Relaxed point defects in AgZnSeBr (Pca21)

Each is one defect in a periodic cell, named by the atoms that it adds and removes. Nearby atoms may have rearranged, and its site needn't be the most stable one. Unless it was free, the lattice is the bulk crystal's, which may come from another functional.

Ag in place of one Br atom (Ag13Br11Se12Zn12, charge -1, atomic moments summing to 0.6 μB), relaxed in r2SCAN+rVV10:
48
Lattice="-7.1724 0 6.713 0 -8.4705 6.713 7.1724 8.4705 6.713" pbc="T T T"
Se 0.655 1.146 2.381
Zn -0.672 -0.655 3.363
Se -4.275 0.871 5.712
Se 2.917 0.891 5.687
Se -0.62 -0.987 5.751
Br -0.271 -5.351 5.877
Br -0.414 3.001 5.94
Br 3.304 5.412 6.004
Ag 4.168 2.91 6.624
Zn -2.866 -0.832 6.657
Zn 0.693 0.848 6.659
Ag 0.557 -2.733 7.476
Ag -1.799 -3.383 8.619
Se 4.232 -1.003 9.046
Se -2.769 -0.795 9.078
Se 0.694 0.765 9.088
Se 4.309 7.583 9.069
Br -6.841 -2.965 9.381
Br 3.985 3.093 9.38
Br -3.242 3.201 9.36
Br 0.335 5.27 9.388
Br -3.475 -5.404 9.497
Ag 0.422 -4.702 9.52
Ag 2.31 -2.671 9.695
Zn -0.205 -1.456 9.8
Ag -4.242 -2.681 10.03
Zn 2.953 0.828 9.976
Zn -4.259 0.933 9.975
Ag -0.656 2.729 10.007
Ag 2.919 5.618 9.964
Ag 0.657 -3.088 11.842
Se -0.732 -0.936 12.277
Se 2.969 0.97 12.418
Br 3.22 5.374 12.742
Br -4.201 -3.053 12.778
Br -0.331 3.001 12.76
Ag -3.032 -5.531 13.318
Zn -2.901 -0.893 13.33
Zn 4.28 -0.832 13.349
Zn 0.723 0.686 13.28
Ag 0.552 5.533 13.339
Zn -6.498 -7.565 13.375
Ag 4.348 2.913 13.517
Se 0.617 0.74 15.712
Ag -0.491 2.861 16.598
Zn -0.708 -1.027 16.717
Zn 2.793 0.707 16.732
Se -0.657 -0.871 19.147

Ag in place of one Br atom (Ag13Br11Se12Zn12, charge -3, atomic moments summing to 0.6 μB), relaxed in r2SCAN+rVV10:
48
Lattice="-7.1724 0 6.713 0 -8.4705 6.713 7.1724 8.4705 6.713" pbc="T T T"
Se 0.833 0.895 2.23
Zn -0.539 -0.759 3.255
Se -4.269 0.979 5.584
Se -0.623 -0.763 5.656
Se 2.898 1.012 5.699
Br -0.24 -5.222 6.005
Br -3.868 -2.989 6.03
Br 3.216 5.378 6.167
Zn -2.842 -0.687 6.608
Zn 0.677 0.987 6.727
Ag 4.219 2.94 6.78
Br -0.769 3.087 6.884
Ag 0.549 -2.376 7.416
Br -3.23 -5.413 8.94
Se -2.665 -0.686 9.012
Se 0.898 1.142 9.119
Se 4.41 7.635 9.057
Br -6.599 -2.978 9.29
Ag -0.965 -3.598 9.413
Br -3.413 3.335 9.45
Br 4.188 3.073 9.489
Br 0.601 5.453 9.52
Zn -0.164 -1.037 9.632
Ag 1.697 -2.962 9.83
Ag -3.784 -2.87 9.777
Ag -0.729 3.033 9.885
Ag 3.238 5.531 9.888
Zn -4.143 0.961 9.976
Zn 2.517 -0.431 10.075
Ag 0.604 -5.499 10.53
Ag 0.155 -3.334 12.037
Se -0.736 -0.877 12.2
Se 2.904 0.712 12.259
Br -4.253 -2.895 12.509
Br -0.294 3.044 12.702
Ag 4.253 2.83 12.773
Zn -6.502 -7.52 13.243
Ag 0.595 5.588 13.19
Ag -3.44 -5.306 13.348
Zn -2.871 -0.778 13.312
Zn 0.717 0.689 13.266
Zn 4.266 -0.921 13.357
Se -2.763 -1.361 15.629
Se 0.734 0.879 15.69
Zn -0.645 -0.877 16.628
Zn 2.969 0.902 16.595
Ag -0.352 2.977 16.668
Se -0.683 -0.822 19.073

Ag in place of one Se atom (Ag13Br12Se11Zn12, charge +1), relaxed in r2SCAN+rVV10:
48
Lattice="-7.1724 0 6.713 0 -8.4705 6.713 7.1724 8.4705 6.713" pbc="T T T"
Ag 0.055 1.693 2.763
Zn -0.76 -0.809 3.292
Br -0.315 3.03 5.539
Se -0.72 -0.846 5.69
Se 2.876 0.943 5.715
Se -4.352 0.955 5.714
Br -0.426 -5.273 6.039
Br 3.149 5.395 5.973
Zn -2.954 -0.803 6.596
Zn 0.612 0.959 6.593
Ag 4.214 2.937 6.605
Ag 0.636 -2.751 6.718
Ag -5.743 -0.458 8.541
Se -3 -0.868 9.034
Se 4.236 -0.88 9.028
Se 0.601 0.974 9.003
Se 4.239 7.527 9.024
Br -3.285 3.156 9.262
Br 0.292 5.419 9.288
Br -2.785 -5.593 9.418
Br 0.193 -3.141 9.364
Br 3.923 3.137 9.356
Br -6.658 -3.068 9.454
Zn 2.858 0.881 9.917
Ag -3.787 -3.149 9.989
Ag 2.794 -2.789 9.951
Zn -0.658 -0.849 9.953
Ag 6.51 2.849 9.97
Ag 2.874 5.595 10.003
Zn -4.201 1.025 10.06
Ag -0.639 2.942 10.069
Se 2.848 0.911 12.341
Se -0.723 -0.84 12.367
Br -3.956 -3.1 12.727
Br 3.204 5.396 12.745
Br -0.332 3.217 12.763
Ag -2.829 -5.593 13.209
Ag 0.458 -2.958 13.204
Zn -6.635 -7.442 13.284
Zn -2.928 -0.84 13.32
Zn 4.174 -0.85 13.303
Zn 0.639 0.91 13.304
Ag 4.072 2.851 13.425
Ag 0.622 5.797 13.452
Se 0.705 0.934 15.731
Zn -0.693 -0.804 16.652
Zn 2.917 0.852 16.693
Se -0.745 -0.816 19.106

Ag in place of one Se atom (Ag13Br12Se11Zn12, charge +3), relaxed in r2SCAN+rVV10:
48
Lattice="-7.1724 0 6.713 0 -8.4705 6.713 7.1724 8.4705 6.713" pbc="T T T"
Zn -0.977 -1.655 3.421
Ag -1.697 1.258 3.976
Se -0.748 -0.766 5.611
Se -4.265 0.879 5.568
Se 3.04 0.9 5.63
Br -0.1 3.193 6.026
Br 3.35 5.258 6.038
Br -0.314 -5.249 6.22
Zn 0.839 0.878 6.535
Ag 0.738 -2.609 6.63
Zn -3.003 -0.913 6.611
Ag 4.335 2.767 6.799
Se 4.447 7.674 8.812
Se 4.264 -0.988 8.949
Se 0.745 0.906 8.914
Se -2.852 -0.97 8.993
Br -3.292 -5.479 9.08
Br -3.218 3.119 9.063
Br -6.633 -3.278 9.327
Br 0.461 -3.114 9.276
Br 0.548 5.318 9.335
Br 4.111 3.096 9.448
Zn -0.548 -0.874 9.838
Zn 2.967 0.826 9.858
Ag -0.583 2.865 9.865
Ag 3.193 5.694 9.894
Ag -3.96 -2.986 10.079
Ag 3.066 -2.905 10.121
Zn -3.575 0.99 10.072
Ag -1.463 -4.364 10.634
Se -0.649 -0.935 12.251
Se 2.883 0.823 12.268
Zn -6.651 -7.434 12.454
Br -0.324 3.063 12.575
Br 3.252 5.374 12.624
Br -3.902 -3.165 12.733
Ag -2.735 -5.671 13.027
Ag 4.183 2.845 13.004
Zn 4.273 -0.924 13.052
Zn 0.661 0.852 13.199
Zn -2.815 -0.907 13.27
Ag 0.61 5.519 13.291
Ag 0.813 -2.635 13.406
Se 0.628 0.791 15.642
Zn -0.688 -1.041 16.541
Zn 2.788 0.61 16.58
Ag -0.46 2.678 16.939
Se -0.637 -0.984 18.979

Ag in place of one Se atom (Ag13Br12Se11Zn12, charge -1), relaxed in r2SCAN+rVV10:
48
Lattice="-7.1724 0 6.713 0 -8.4705 6.713 7.1724 8.4705 6.713" pbc="T T T"
Zn -0.203 -0.418 3.228
Br -0.488 -4.944 5.115
Se -0.595 -0.865 5.66
Se 2.9 0.831 5.719
Br -0.33 2.992 5.838
Se -4.412 0.765 5.935
Ag 4.332 2.933 6.065
Br 3.107 5.435 6.085
Zn -0.646 -6.933 6.501
Zn -2.795 -0.847 6.645
Zn 0.69 0.859 6.745
Ag 0.515 -2.922 6.761
Ag -6.006 0.774 8.11
Ag -0.863 -6.161 8.953
Br 3.875 3.065 9.041
Se 4.236 -0.956 9.08
Se -2.785 -0.942 9.08
Br -6.717 -2.931 9.184
Se 0.699 0.857 9.157
Se 4.504 7.68 9.18
Br 0.306 -3.302 9.422
Br -3.338 2.99 9.399
Br 0.494 5.311 9.544
Br -3.318 -5.369 9.828
Ag 2.97 -2.991 9.982
Zn -0.576 -1.006 10.029
Zn 2.986 0.903 9.997
Ag -0.759 2.796 10.036
Ag 3.281 5.582 10.036
Zn -4.275 -7.737 10.2
Ag -4.201 -2.784 10.159
Zn -4.716 0.15 10.162
Se 2.988 1.008 12.436
Se -0.656 -0.955 12.454
Br -0.199 3.162 12.774
Br 3.339 5.297 12.791
Br -3.971 -3.154 12.869
Zn 0.735 0.824 13.291
Ag -2.879 -5.754 13.397
Zn -2.912 -0.903 13.379
Ag 0.4 -3.042 13.53
Zn 4.195 -0.846 13.471
Ag 1.053 6.527 13.476
Ag 4.267 2.887 13.753
Se 0.783 0.735 15.716
Ag -0.566 2.918 15.86
Zn -0.684 -0.923 16.638
Se -0.836 -0.734 19.037

Ag in place of one Se atom (Ag13Br12Se11Zn12, charge +2, atomic moments summing to 0.6 μB), loosely relaxed in r2SCAN+rVV10:
48
Lattice="-7.1724 0 6.713 0 -8.4705 6.713 7.1724 8.4705 6.713" pbc="T T T"
Zn -0.989 -1.508 3.408
Ag -1.531 1.079 4.199
Se 2.99 0.892 5.623
Se -4.274 0.969 5.59
Se -0.649 -1 5.732
Br 3.35 5.286 5.997
Br -0.384 -5.271 6.149
Br 0.025 3.317 6.193
Zn 0.727 0.931 6.459
Zn -2.969 -0.844 6.565
Ag 4.299 2.796 6.733
Ag 0.785 -2.819 6.822
Se 4.324 7.632 8.849
Br -3.609 -5.348 8.881
Se 0.757 0.827 8.872
Se 4.293 -0.995 8.959
Se -2.857 -0.948 8.971
Br -3.14 3.092 9.04
Br -6.682 -3.201 9.355
Br 0.463 -3.147 9.437
Br 4.087 3.069 9.405
Br 0.504 5.31 9.378
Zn 2.961 0.789 9.845
Zn -0.567 -0.892 9.867
Ag -0.507 2.809 9.853
Ag 3.149 5.606 9.865
Ag 3.116 -2.98 10.035
Ag -3.935 -2.961 10.085
Zn -3.542 0.992 10.094
Ag -1.414 -4.738 10.427
Se 2.859 0.803 12.248
Se -0.668 -0.894 12.285
Zn -6.652 -7.455 12.444
Br -0.322 3.096 12.584
Br 3.218 5.452 12.598
Br -3.899 -3.155 12.727
Ag -2.629 -5.587 12.884
Ag 4.102 2.898 12.882
Zn 4.268 -0.894 13.114
Zn 0.65 0.881 13.224
Zn -2.847 -0.892 13.275
Ag 0.622 5.536 13.354
Ag 0.85 -2.542 13.468
Se 0.664 0.789 15.663
Zn -0.663 -1.016 16.574
Zn 2.901 0.859 16.567
Ag -0.47 2.7 16.866
Se -0.658 -0.992 19.014

Ag in place of one Se atom (Ag13Br12Se11Zn12, charge -2, atomic moments summing to 0.5 μB), relaxed in r2SCAN+rVV10:
48
Lattice="-7.1724 0 6.713 0 -8.4705 6.713 7.1724 8.4705 6.713" pbc="T T T"
Zn -0.201 -0.153 3.228
Br 0.455 -5.156 4.98
Se -0.531 -0.941 5.604
Se 2.951 0.863 5.697
Br -0.324 2.959 5.934
Se -4.335 0.675 5.975
Br 3.127 5.455 6.117
Ag 4.269 2.963 6.344
Zn -0.7 -6.76 6.453
Zn -2.689 -0.912 6.67
Zn 0.743 0.778 6.702
Ag 0.28 -3.137 6.755
Ag -5.955 0.956 8.118
Ag -0.972 -6.16 8.915
Br -6.855 -2.867 8.987
Se -2.766 -1.122 9.081
Se 4.212 -0.951 9.084
Se 0.678 0.788 9.124
Br 3.914 3.065 9.231
Se 4.451 7.719 9.204
Br 0.379 -3.355 9.436
Br -3.368 2.945 9.358
Br 0.381 5.311 9.594
Br -3.375 -5.367 9.902
Ag 3.042 -3.028 10.02
Zn -0.567 -1.098 10.024
Ag -0.793 2.719 9.983
Ag 3.131 5.649 9.955
Ag -4.428 -2.84 10.13
Zn -4.725 0.015 10.148
Zn 2.92 0.842 10.053
Zn -4.33 -7.71 10.217
Se 6.331 -0.631 12.374
Se -0.67 -1.035 12.456
Se 2.909 1.028 12.458
Br -0.26 3.092 12.713
Br 3.334 5.28 12.702
Br -4.003 -3.087 12.877
Ag -2.959 -5.67 13.315
Zn 0.675 0.77 13.276
Zn -2.916 -0.895 13.371
Zn 4.187 -0.749 13.51
Ag 1.231 6.799 13.457
Ag 0.439 -3.066 13.593
Ag 4.334 2.985 13.671
Se 0.732 0.732 15.702
Ag -0.526 3.006 15.827
Zn -0.748 -0.842 16.711

Ag in place of one Zn atom (Ag13Br12Se12Zn11, charge -1), loosely relaxed in r2SCAN+rVV10:
48
Lattice="-7.1724 0 6.713 0 -8.4705 6.713 7.1724 8.4705 6.713" pbc="T T T"
Se 0.732 0.843 2.279
Zn -0.691 -0.882 3.178
Se -0.84 -1.093 5.523
Se 3.024 0.947 5.547
Se -4.311 0.875 5.623
Br -0.466 3.253 5.947
Br -0.348 -5.365 5.989
Br 3.229 5.383 5.983
Zn -2.957 -0.893 6.535
Ag 0.66 0.709 6.525
Ag 4.21 2.888 6.636
Ag 0.61 -2.808 6.674
Se -2.838 -0.93 8.95
Se 4.285 -0.864 8.985
Se 4.26 7.572 8.965
Se 0.687 0.952 9.088
Br -6.766 -3.13 9.325
Br -3.225 3.139 9.28
Br -3.188 -5.364 9.364
Br 0.366 -3.093 9.367
Br 3.973 3.117 9.362
Br 0.367 5.394 9.404
Zn -4.17 0.823 9.893
Ag -0.523 -5.668 10.012
Ag -4.159 -2.834 10.01
Ag 2.99 -2.84 9.964
Zn -0.637 -0.797 9.972
Zn 2.885 0.84 9.958
Ag -0.636 2.871 10.046
Ag 3.008 5.61 10.003
Se -0.66 -0.902 12.384
Se 2.916 0.927 12.368
Br -3.96 -3.063 12.719
Br 3.122 5.317 12.719
Br -0.316 3.117 12.756
Zn -6.514 -7.608 13.306
Ag -3.017 -5.62 13.274
Zn -2.896 -0.785 13.265
Zn 4.241 -0.836 13.282
Zn 0.693 0.849 13.285
Ag 0.53 5.656 13.344
Ag 0.599 -2.87 13.382
Ag 4.207 2.881 13.359
Se 0.713 0.889 15.703
Zn -0.675 -0.831 16.646
Zn 2.933 0.856 16.641
Ag -0.578 2.846 16.689
Se -0.718 -0.855 19.057

Zn in place of one Br atom (Ag12Br11Se12Zn13, charge +1), relaxed in r2SCAN+rVV10:
48
Lattice="-7.1724 0 6.713 0 -8.4705 6.713 7.1724 8.4705 6.713" pbc="T T T"
Se 0.716 0.92 2.283
Zn -0.67 -0.819 3.238
Se -4.277 0.882 5.614
Se 2.905 0.896 5.633
Se -0.685 -0.901 5.671
Br -0.354 3.119 5.922
Br 3.208 5.372 5.931
Br -0.376 -5.39 5.989
Ag 0.572 -2.926 6.591
Zn -2.925 -0.848 6.566
Zn 0.678 0.87 6.551
Ag 4.169 2.879 6.62
Se -2.884 -0.948 8.995
Se 4.241 -0.929 9.012
Se 0.738 0.951 8.973
Se 4.295 7.555 8.996
Zn 0.459 -3.191 9.218
Br -3.214 3.063 9.297
Br 3.97 3.115 9.345
Br 0.362 5.382 9.341
Br -3.154 -5.372 9.353
Br -6.793 -3.06 9.379
Ag -0.533 -5.516 9.918
Ag 2.958 -2.967 9.917
Zn -4.247 0.815 9.94
Ag -4.18 -2.903 10.02
Zn -0.787 -0.516 10.005
Zn 2.959 0.877 9.956
Ag -0.586 2.882 10.003
Ag 2.986 5.613 10.007
Se -0.7 -0.918 12.347
Se 2.877 0.886 12.357
Br -3.965 -3.112 12.745
Br -0.366 3.09 12.71
Br 3.2 5.381 12.733
Zn -6.482 -7.637 13.289
Ag -2.97 -5.632 13.272
Zn -2.928 -0.846 13.307
Zn 4.255 -0.837 13.298
Zn 0.664 0.843 13.304
Ag 4.135 2.874 13.322
Ag 0.621 -2.858 13.353
Ag 0.559 5.609 13.354
Se 0.687 0.879 15.71
Zn 2.918 0.813 16.625
Zn -0.684 -0.86 16.662
Ag -0.563 2.879 16.656
Se -0.703 -0.887 19.072

Zn in place of one Br atom (Ag12Br11Se12Zn13, charge -1), relaxed in r2SCAN+rVV10:
48
Lattice="-7.1724 0 6.713 0 -8.4705 6.713 7.1724 8.4705 6.713" pbc="T T T"
Se 0.589 1.135 2.372
Zn -0.737 -0.667 3.257
Ag 1.146 3.129 3.992
Se -0.812 -0.722 5.645
Se 2.911 0.797 5.668
Br -0.447 -5.145 5.996
Br -0.394 3.135 6.384
Br 3.551 5.311 6.414
Zn -3.085 -0.736 6.518
Zn 0.689 0.872 6.664
Ag 4.27 2.67 6.694
Ag -0.273 -2.586 7.333
Se -3.119 -0.909 8.933
Se 4.223 -1.196 9.055
Se 0.696 0.818 9.065
Se 4.208 7.7 9.106
Br -2.928 2.924 9.247
Br -3.214 -5.347 9.288
Br 0.396 5.446 9.321
Br -6.945 -2.97 9.359
Br 3.954 2.928 9.423
Zn 0.566 -3.197 9.538
Zn -0.772 -1.086 9.498
Ag 3.034 5.525 9.811
Zn 2.916 0.609 9.947
Zn -4.299 0.886 9.937
Ag -4.262 -2.944 10.006
Ag -0.304 2.94 10.033
Ag 3.016 -3.266 10.241
Ag 0.948 -2.967 12.099
Se -0.779 -1.023 12.131
Se -4.42 -7.437 12.316
Se 2.857 0.8 12.361
Br 3.146 5.422 12.612
Br -4.328 -3.081 12.746
Br -0.297 3.063 12.761
Ag -3.06 -5.451 13.154
Zn 0.589 0.664 13.208
Zn -2.924 -1.094 13.299
Ag 4.072 2.868 13.28
Ag 0.531 5.675 13.345
Zn -6.582 -7.356 13.364
Zn 4.308 -0.789 13.421
Se 0.554 0.841 15.642
Zn 2.774 0.998 16.603
Zn -0.723 -0.906 16.715
Ag -0.513 2.909 16.687
Se -0.675 -0.724 19.142

Zn in place of one Br atom (Ag12Br11Se12Zn13, charge -3), relaxed in r2SCAN+rVV10:
48
Lattice="-7.1724 0 6.713 0 -8.4705 6.713 7.1724 8.4705 6.713" pbc="T T T"
Se 0.75 0.719 2.25
Zn -0.629 -0.821 3.465
Br -0.058 -5.515 5.654
Se -4.123 0.886 5.701
Se 2.86 0.924 5.708
Se -0.496 -1.109 5.849
Br -0.553 2.975 6.279
Br 3.62 5.381 6.348
Zn -2.729 -0.817 6.683
Zn 0.637 0.851 6.749
Ag 4.292 2.758 6.715
Ag -0.323 -3.002 7.973
Ag -0.817 -5.611 8.729
Se 4.213 -0.947 9.031
Se -2.766 -0.709 9.093
Se 4.364 7.676 9.123
Se 0.724 1.148 9.159
Br 0.394 5.391 9.209
Br -3.715 -5.309 9.288
Br -6.775 -3.075 9.391
Br 4.053 3.129 9.45
Br -3.504 3.357 9.468
Ag 1.955 -2.176 9.62
Ag -0.907 3.02 9.73
Zn -0.332 -1.055 9.754
Ag 2.961 5.659 9.885
Zn 2.932 0.837 10.042
Zn -4.244 0.998 9.979
Ag -4.032 -2.7 10.063
Zn 0.361 -4.082 10.229
Ag 1.076 -2.946 12.28
Se -0.677 -0.935 12.309
Se 3.081 1.021 12.471
Br -0.277 3.006 12.641
Br 3.209 5.467 12.679
Br -4.129 -2.967 12.759
Zn 0.78 0.71 13.223
Zn -6.355 -7.729 13.269
Zn -2.865 -0.823 13.309
Ag 4.522 3.137 13.338
Ag -3.18 -5.416 13.442
Zn 4.41 -0.758 13.411
Ag 0.55 5.487 13.408
Se 0.706 0.68 15.654
Ag -0.447 2.813 16.375
Zn -0.728 -0.974 16.65
Zn 2.861 0.864 16.729
Se -0.6 -0.95 19.066

Zn in place of one Br atom (Ag12Br11Se12Zn13, charge -2, atomic moments summing to 0.5 μB), loosely relaxed in r2SCAN+rVV10:
48
Lattice="-7.1724 0 6.713 0 -8.4705 6.713 7.1724 8.4705 6.713" pbc="T T T"
Se 0.59 1.086 2.339
Zn -0.705 -0.709 3.245
Ag 1.223 3.112 3.962
Se -0.809 -0.702 5.635
Se 2.84 0.867 5.649
Br -0.456 -5.232 5.934
Br -0.463 3.183 6.327
Br 3.5 5.319 6.471
Zn -3.054 -0.744 6.553
Zn 0.634 0.942 6.667
Ag 4.277 2.692 6.676
Ag -0.304 -2.619 7.258
Se -3.023 -0.91 8.952
Se 4.193 -1.195 9.089
Se 0.685 0.837 9.071
Se 4.219 7.689 9.116
Br -3.168 -5.339 9.307
Br -2.875 2.895 9.271
Br 0.4 5.48 9.305
Zn 0.547 -3.33 9.403
Br -6.906 -3.005 9.358
Br 3.942 2.909 9.422
Zn -0.634 -1.194 9.596
Ag 3.054 5.492 9.79
Zn -4.303 0.849 9.899
Ag -4.199 -2.915 10.002
Zn 2.871 0.59 9.982
Ag -0.233 2.976 10.081
Ag 2.994 -3.278 10.201
Ag 0.9 -2.922 11.964
Se -0.843 -0.968 12.225
Se -4.399 -7.446 12.346
Se 2.828 0.818 12.392
Br 3.158 5.424 12.608
Br -4.348 -3.018 12.724
Br -0.28 3.096 12.798
Ag -3.137 -5.393 13.196
Zn 0.562 0.659 13.248
Zn -6.586 -7.421 13.342
Zn -2.972 -0.988 13.35
Ag 4.079 2.876 13.291
Ag 0.546 5.685 13.346
Zn 4.277 -0.791 13.426
Se 0.604 0.852 15.677
Zn 2.822 1.014 16.64
Zn -0.745 -0.875 16.692
Ag -0.54 2.884 16.686
Se -0.709 -0.765 19.122

Zn in place of one Se atom (Ag12Br12Se11Zn13, charge +2), loosely relaxed in r2SCAN+rVV10:
48
Lattice="-7.1724 0 6.713 0 -8.4705 6.713 7.1724 8.4705 6.713" pbc="T T T"
Zn -0.657 -1.011 3.184
Se -0.624 -0.864 5.573
Se -4.219 0.948 5.614
Se 2.957 0.958 5.675
Br 3.262 5.314 6.041
Br -0.347 -5.428 6.198
Br -0.208 3.171 6.174
Zn -2.856 -0.851 6.454
Zn 0.712 0.845 6.564
Ag 0.584 -2.829 6.663
Ag 4.32 2.853 6.744
Zn -5.724 -0.447 8.648
Se -2.884 -0.887 8.917
Se 4.238 -0.997 8.986
Se 0.692 0.86 8.969
Se 4.348 7.598 8.965
Br -3.445 -5.372 9.117
Br -3.241 3.174 9.205
Br 0.307 -3.196 9.346
Br 3.965 3.069 9.427
Br 0.413 5.29 9.367
Br -6.899 -3.367 9.46
Ag -4.293 -2.804 9.842
Zn -0.57 -0.921 9.926
Zn 2.92 0.786 9.912
Ag 3.017 5.626 9.91
Ag -0.613 2.811 9.98
Ag 2.894 -2.852 10.1
Zn -3.715 1.008 10.108
Ag 6.5 2.547 10.168
Ag -1.492 -4.78 10.695
Se -0.718 -0.883 12.325
Se 2.862 0.824 12.321
Br -4.007 -3.057 12.584
Br -0.293 3.14 12.679
Br 3.222 5.425 12.68
Zn -6.539 -7.637 12.808
Ag -2.906 -5.483 13.142
Ag 4.12 2.876 13.085
Zn -2.914 -0.867 13.301
Zn 4.233 -0.879 13.267
Zn 0.642 0.877 13.267
Ag 0.707 -2.676 13.407
Ag 0.658 5.646 13.539
Se 0.677 0.762 15.694
Zn -0.701 -1.001 16.588
Zn 2.902 0.803 16.601
Se -0.709 -1.027 19.039

Zn in place of one Se atom (Ag12Br12Se11Zn13, charge -2), relaxed in r2SCAN+rVV10:
48
Lattice="-7.1724 0 6.713 0 -8.4705 6.713 7.1724 8.4705 6.713" pbc="T T T"
Zn 0.89 1.196 2.04
Zn -0.89 0.1 3.308
Se 2.865 0.953 5.424
Se -0.67 -0.916 5.563
Br 3.098 5.345 5.803
Ag 0.358 -3.222 6.135
Br -0.682 2.997 6.148
Br -0.539 -5.819 6.243
Ag 4.363 2.887 6.302
Zn -6.247 0.061 6.395
Zn -2.868 -0.683 6.512
Zn 0.661 0.906 6.461
Ag -6.414 -1.373 8.464
Se -2.88 -0.693 8.947
Se 0.841 0.759 8.902
Se 4.354 7.54 8.895
Br 0.765 5.302 9.134
Br -3.348 -5.33 9.216
Br 0.188 -3.213 9.21
Br 4.054 2.944 9.188
Ag 2.861 -3.242 9.527
Zn -3.972 1.457 9.643
Br -6.755 -3.616 9.731
Zn -0.652 -0.889 9.82
Br -2.344 3.347 9.755
Ag -4.203 -2.677 9.861
Zn 3.045 0.639 9.866
Ag -0.676 -5.834 10.122
Ag 3.393 5.482 10.083
Ag 0.333 2.839 10.286
Se -4.237 -7.439 12.206
Se -0.733 -0.936 12.24
Se -0.669 6.989 12.182
Se 2.957 0.798 12.274
Br -4.022 -3.228 12.673
Br 3.075 5.565 12.752
Br -0.106 3.126 12.911
Ag 0.441 -3.046 13.102
Zn -2.991 -0.81 13.142
Zn 4.374 -0.964 13.168
Zn 0.681 0.776 13.19
Ag 3.852 3.034 13.184
Ag -4.727 -5.523 14.339
Se -2.874 -1.128 15.556
Se 0.68 0.655 15.619
Zn -0.639 -1.146 16.539
Zn 2.916 0.78 16.514
Ag -0.673 2.342 16.969

Zn in place of one Se atom (Ag12Br12Se11Zn13, charge +1, atomic moments summing to 0.6 μB), relaxed in r2SCAN+rVV10:
48
Lattice="-7.1724 0 6.713 0 -8.4705 6.713 7.1724 8.4705 6.713" pbc="T T T"
Zn -0.561 -0.979 3.358
Se -4.139 0.98 5.445
Se -0.644 -0.959 5.735
Se 2.938 0.981 5.703
Br 3.264 5.334 6.036
Br -0.303 -5.509 6.13
Br -0.202 3.147 6.16
Zn -2.918 -0.795 6.467
Zn 0.694 0.805 6.598
Ag 0.572 -2.995 6.661
Ag 4.332 2.873 6.75
Zn -5.925 -0.154 8.693
Se -2.93 -0.878 8.925
Br -3.444 -5.329 9.039
Se 4.242 -0.999 8.969
Se 0.684 0.846 9.004
Se 4.45 7.569 8.973
Br -3.26 3.156 9.216
Br 0.428 5.281 9.347
Br -6.968 -3.411 9.439
Br 0.288 -3.214 9.388
Br 3.957 3.059 9.433
Ag -4.417 -2.754 9.787
Zn -0.639 -0.936 9.901
Zn 2.922 0.773 9.927
Ag 3.039 5.659 9.917
Ag -0.624 2.818 9.977
Ag 2.887 -2.852 10.083
Zn -3.806 0.977 10.115
Ag -1.52 -4.857 10.685
Se -0.738 -0.884 12.306
Se 2.889 0.81 12.332
Br -4.004 -3.059 12.55
Br -0.285 3.15 12.669
Br 3.185 5.44 12.674
Ag 4.181 2.898 12.999
Zn -6.317 -7.727 13.161
Ag -2.922 -5.489 13.154
Zn 0.645 0.872 13.222
Zn -2.94 -0.874 13.279
Zn 4.326 -0.872 13.275
Ag 0.695 -2.675 13.388
Ag 0.619 5.749 13.585
Se 0.7 0.74 15.633
Zn 2.955 0.787 16.474
Zn -0.684 -0.991 16.574
Ag -0.638 2.519 16.847
Se -0.658 -0.933 18.988

Zn in place of one Se atom (Ag12Br12Se11Zn13, charge -1, atomic moments summing to 0.6 μB), loosely relaxed in r2SCAN+rVV10:
48
Lattice="-7.1724 0 6.713 0 -8.4705 6.713 7.1724 8.4705 6.713" pbc="T T T"
Zn 1.094 0.641 1.874
Zn -0.622 -0.54 3.251
Ag 0.429 2.243 3.651
Se -0.651 -0.972 5.669
Se 2.974 1.103 5.746
Br 3.143 5.312 5.903
Br -0.575 2.995 6
Br -0.475 -5.839 6.237
Ag 0.312 -3.227 6.524
Zn -2.896 -0.734 6.554
Zn 0.713 0.819 6.588
Ag 4.446 2.974 6.771
Ag -6.476 -1.779 7.837
Se 4.245 -1.032 8.918
Se 4.376 7.6 8.884
Se -3.078 -0.615 8.995
Se 0.697 0.767 9.002
Br 0.62 5.245 9.114
Br -3.13 -5.306 9.27
Br 0.078 -3.248 9.34
Br -2.853 3.385 9.317
Br 3.934 3.079 9.462
Br -6.908 -3.58 9.717
Ag -4.325 -2.753 9.705
Ag 2.652 -2.845 9.863
Zn -0.825 -0.912 9.868
Zn 2.944 0.74 9.906
Zn -4.251 1.424 10.021
Ag 3.134 5.745 10.119
Ag -0.26 2.83 10.151
Se -4.23 -7.547 12.118
Se -0.728 7.044 12.109
Se -0.759 -0.885 12.286
Se 2.927 0.837 12.318
Br -4.128 -2.991 12.546
Br -0.159 3.181 12.801
Br 3.009 5.546 12.814
Zn -6.41 -8.193 12.919
Ag 0.491 -2.946 13.087
Zn 4.337 -0.927 13.156
Zn -2.978 -0.82 13.232
Zn 0.658 0.849 13.2
Ag 3.925 3.029 13.252
Ag -3.392 -5.497 13.377
Se 0.715 0.697 15.616
Zn -0.642 -1.119 16.447
Zn 3.008 0.948 16.402
Ag -0.708 2.368 16.898
